Relaxed surfaces of Ca2ReO4 (Pbca)

Miller indices refer to the conventional cell with roughly a = 5.4 Å, b = 5.6 Å, c = 12.0 Å. A slab's termination, or an adsorbate's site, needn't be the most stable one. Unless it was free, the lattice is the bulk crystal's, which may come from another functional.

A (010) slab (16 Ca, 32 O and 8 Re atoms), relaxed in r2SCAN with the first 18 atoms held:
56
Lattice="5.4738 0 0 0 11.9621 0 0 0 26.0623" pbc="T T F"
O 4.361 0.308 11.65
O 1.624 5.673 11.65
O 4.361 6.289 12.151
O 1.624 11.654 12.151
Ca 2.663 1.811 13.031
Ca 5.4 4.17 13.031
O 2.355 7.982 13.134
O 5.092 9.961 13.134
Re 0 0 13.281
Re 2.737 5.981 13.281
O 0.382 2.001 13.428
O 3.119 3.98 13.428
Ca 0.074 7.792 13.53
Ca 2.811 10.151 13.53
O 3.85 0.308 14.411
O 1.113 5.673 14.411
O 3.85 6.289 14.911
O 1.113 11.654 14.911
O 0.249 6.105 7.088
O 3.012 11.952 7.129
Ca 1.925 1.95 8.047
O 2.185 7.734 8.223
Ca 4.563 7.771 8.179
Ca 1.891 9.998 8.203
O 4.921 10.128 8.214
O 5.073 1.662 8.255
O 2.123 4.167 8.269
Re 1.514 5.915 8.311
Re 4.362 11.929 8.34
O 1.19 11.846 9.355
O 3.857 6.106 9.465
Re 0.201 5.95 10.262
Re 2.981 11.938 10.252
O 0.194 7.968 10.391
O 2.888 9.954 10.392
O 2.513 1.963 10.492
Ca 3.015 4.222 10.472
Ca 0.177 1.823 10.594
O 5.285 3.994 10.716
Ca 2.725 7.714 10.826
Ca 0.052 10.139 10.854
Ca 0.003 1.801 15.779
Ca 2.776 4.212 15.808
O 0.488 8.011 15.865
O 3.204 10.005 15.875
O 2.373 1.882 16.033
Re 0.015 6.061 16.056
Re 2.72 11.941 16.196
Ca 5.438 10.187 16.254
O 5.038 3.987 16.381
Ca 2.751 7.619 16.477
O 4.336 0.24 17.017
O 1.605 5.661 17.222
O 1.645 11.492 17.485
O 4.409 6.438 17.679
Ca 0.014 4.772 18.428

A (001) slab (8 Ca, 16 O and 4 Re atoms), relaxed in r2SCAN:
28
Lattice="5.5212 0 0 0 5.4738 0 0 0 25.0032" pbc="T T F"
O 2.953 3.132 7.52
O 0.193 5.078 7.52
Ca 5.228 2.884 7.732
Ca 2.467 5.327 7.732
O 3.857 1.079 9.174
O 1.096 1.658 9.174
Re 5.519 0.005 9.49
Re 2.759 2.731 9.49
O 4.425 3.817 9.802
O 1.664 4.393 9.802
Ca 3.02 0.079 11.331
Ca 0.259 2.658 11.331
O 5.364 0.386 11.506
O 2.604 2.35 11.506
O 5.364 3.123 13.497
O 2.604 5.087 13.497
Ca 3.02 2.816 13.672
Ca 0.259 5.395 13.672
O 4.425 1.08 15.201
O 1.664 1.656 15.201
Re 5.519 2.742 15.513
Re 2.759 5.468 15.513
O 3.857 3.816 15.829
O 1.096 4.395 15.83
Ca 5.228 0.147 17.271
Ca 2.467 2.59 17.271
O 2.953 0.396 17.483
O 0.193 2.341 17.483

A (010) slab (16 Ca, 32 O and 8 Re atoms), relaxed in r2SCAN:
56
Lattice="5.4738 0 0 0 11.9621 0 0 0 25.5615" pbc="T T F"
O 3.765 6.135 7.635
O 1.028 11.808 7.635
Ca 0.081 1.799 8.598
Ca 2.817 4.182 8.598
Re 5.298 6.027 8.678
O 0.255 7.957 8.663
O 2.992 9.986 8.663
Re 2.561 11.916 8.678
O 2.348 2.009 8.817
O 5.085 3.972 8.817
Ca 2.559 7.804 8.801
Ca 5.296 10.139 8.801
O 4.357 0.26 9.782
O 1.62 5.721 9.782
O 4.51 6.184 10.425
O 1.773 11.76 10.425
Ca 2.734 1.803 11.204
Ca 5.471 4.178 11.204
O 2.46 7.975 11.255
O 5.197 9.968 11.255
Re 0.028 0.004 11.407
Re 2.765 5.977 11.407
O 0.382 2.007 11.515
O 3.119 3.974 11.515
Ca 0.171 7.81 11.598
Ca 2.908 10.133 11.598
O 3.892 0.256 12.528
O 1.155 5.725 12.528
O 3.892 6.237 13.035
O 1.155 11.706 13.035
Ca 0.171 1.829 13.965
Ca 2.908 4.152 13.965
O 0.382 7.988 14.048
O 3.119 9.955 14.048
Re 0.028 5.985 14.156
Re 2.765 11.958 14.156
O 2.46 1.994 14.308
O 5.197 3.987 14.308
Ca 2.734 7.785 14.359
Ca 5.471 10.158 14.359
O 4.51 0.202 15.138
O 1.773 5.779 15.138
O 4.357 6.241 15.781
O 1.62 11.702 15.781
O 2.348 7.99 16.746
O 5.085 9.953 16.746
Ca 2.559 1.823 16.762
Ca 5.296 4.158 16.762
Re 5.298 0.046 16.885
O 0.255 1.976 16.901
O 2.992 4.005 16.901
Re 2.561 5.935 16.885
Ca 0.081 7.78 16.965
Ca 2.818 10.163 16.965
O 3.766 0.154 17.929
O 1.029 5.827 17.929

A (102) slab (24 Ca, 48 O and 12 Re atoms), relaxed in r2SCAN:
84
Lattice="5.5212 0 0 0 16.2155 0 0 0 27.134" pbc="T T F"
O 3.112 13.055 6.88
O 0.267 14.06 7.637
Re 2.153 14.091 7.937
Ca 0.365 3.271 8.389
O 1.676 5.345 8.371
O 0.18 11.276 8.396
Ca 3.405 11.355 8.38
O 2.58 2.809 8.571
O 4.413 4.868 8.702
Ca 5.131 15.833 8.777
Ca 2.437 7.601 8.853
O 2.914 15.493 8.96
O 0.389 7.829 9.334
Re 0.581 12.903 9.288
Re 2.813 4.512 9.492
O 5.34 1.526 9.771
O 3 9.618 9.791
Ca 0.005 9.723 10.176
Ca 2.906 1.392 10.264
Ca 5.424 6.074 10.472
O 5.463 14.409 10.485
O 1.151 3.976 10.596
O 2.991 6.208 10.58
O 1.535 11.987 10.725
O 4.304 11.821 10.828
Ca 3.158 13.813 10.874
O 3.8 3.542 10.969
Re 5.499 2.624 11.521
Re 2.815 10.7 11.522
O 1.579 1.574 12.144
O 1.243 9.65 12.228
O 4.373 1.225 12.408
Ca 2.557 7.488 12.376
O 4.01 9.399 12.444
Ca 0.3 15.575 12.43
O 2.635 15.216 12.489
O 0.222 7.053 12.556
Ca 2.47 3.905 12.838
Ca 0.201 11.93 12.759
O 0.14 3.72 13.191
O 2.679 11.914 13.183
Re 2.794 0.753 13.544
Re 0.034 8.795 13.552
O 2.901 5.828 13.906
O 5.439 13.85 13.913
Ca 5.231 5.643 14.259
Ca 2.962 13.834 14.337
O 2.983 2.496 14.54
O 5.396 10.547 14.608
O 1.249 0.149 14.652
Ca 5.317 2.06 14.72
O 1.613 8.323 14.688
Ca 3.061 10.189 14.667
O 4.004 16.114 14.868
O 4.339 7.974 14.953
Re 2.739 6.924 15.576
Re 0.054 15.064 15.575
O 1.04 6.006 16.127
Ca 0.397 11.951 16.222
O 1.543 13.943 16.268
O 4.296 13.776 16.371
O 0.231 3.341 16.516
O 3.911 5.572 16.5
Ca 2.664 3.474 16.624
O 2.703 11.355 16.612
Ca 0.145 8.157 16.832
Ca 2.766 16.04 16.92
O 2.58 8.022 17.325
O 0.24 16.146 17.305
Re 0.053 5.036 17.604
O 3.15 1.719 17.761
Re 3.342 12.861 17.808
O 0.154 10.271 18.137
Ca 5.198 1.947 18.243
Ca 2.371 9.931 18.319
O 1.652 4.68 18.394
O 5.34 6.739 18.525
O 4.437 4.204 18.725
Ca 3.126 6.277 18.707
Ca 0.645 14.409 18.717
O 2.941 14.488 18.7
Re 4.914 11.672 19.16
O 3.029 11.704 19.459
O 0.352 12.709 20.217

A (100) slab (16 Ca, 32 O and 8 Re atoms), relaxed in r2SCAN:
56
Lattice="5.5212 0 0 0 11.9621 0 0 0 25.4567" pbc="T T F"
O 4.42 0.215 7.605
O 3.862 6.196 7.605
O 5.276 3.984 8.435
O 3.005 9.965 8.435
Ca 2.941 4.169 8.459
Ca 5.34 10.15 8.458
Ca 0.19 1.815 8.71
Re 5.373 5.956 8.663
Ca 2.57 7.796 8.71
Re 2.908 11.937 8.663
O 2.568 1.994 8.905
O 0.192 7.975 8.905
O 1.679 5.671 9.719
O 1.081 11.652 9.719
O 4.539 5.75 10.396
O 3.743 11.731 10.395
O 5.355 1.996 10.982
O 2.927 7.977 10.982
Ca 2.967 1.838 11.263
Ca 5.315 7.819 11.264
Re 5.502 0.014 11.369
Ca 0.301 4.15 11.42
Re 2.779 5.995 11.369
Ca 2.459 10.131 11.42
O 2.641 3.992 11.747
O 0.119 9.973 11.747
O 1.613 0.322 12.447
O 1.148 6.304 12.448
O 4.373 0.323 13.009
O 3.908 6.303 13.01
O 5.402 3.992 13.71
O 2.88 9.973 13.71
Ca 3.062 4.15 14.037
Ca 5.22 10.131 14.037
Re 2.742 0.014 14.088
Re 0.019 5.995 14.088
Ca 0.206 1.838 14.193
Ca 2.555 7.819 14.193
O 2.594 1.996 14.474
O 0.166 7.977 14.475
O 1.778 5.75 15.061
O 0.982 11.731 15.061
O 4.44 5.671 15.738
O 3.842 11.653 15.738
O 5.329 1.994 16.551
O 2.953 7.975 16.552
Ca 2.951 1.815 16.746
Ca 5.331 7.796 16.747
Re 2.613 5.956 16.794
Re 0.148 11.937 16.793
O 2.516 3.984 17.021
Ca 0.181 4.169 16.999
O 0.245 9.965 17.021
Ca 2.58 10.15 16.998
O 1.66 0.215 17.851
O 1.102 6.196 17.852
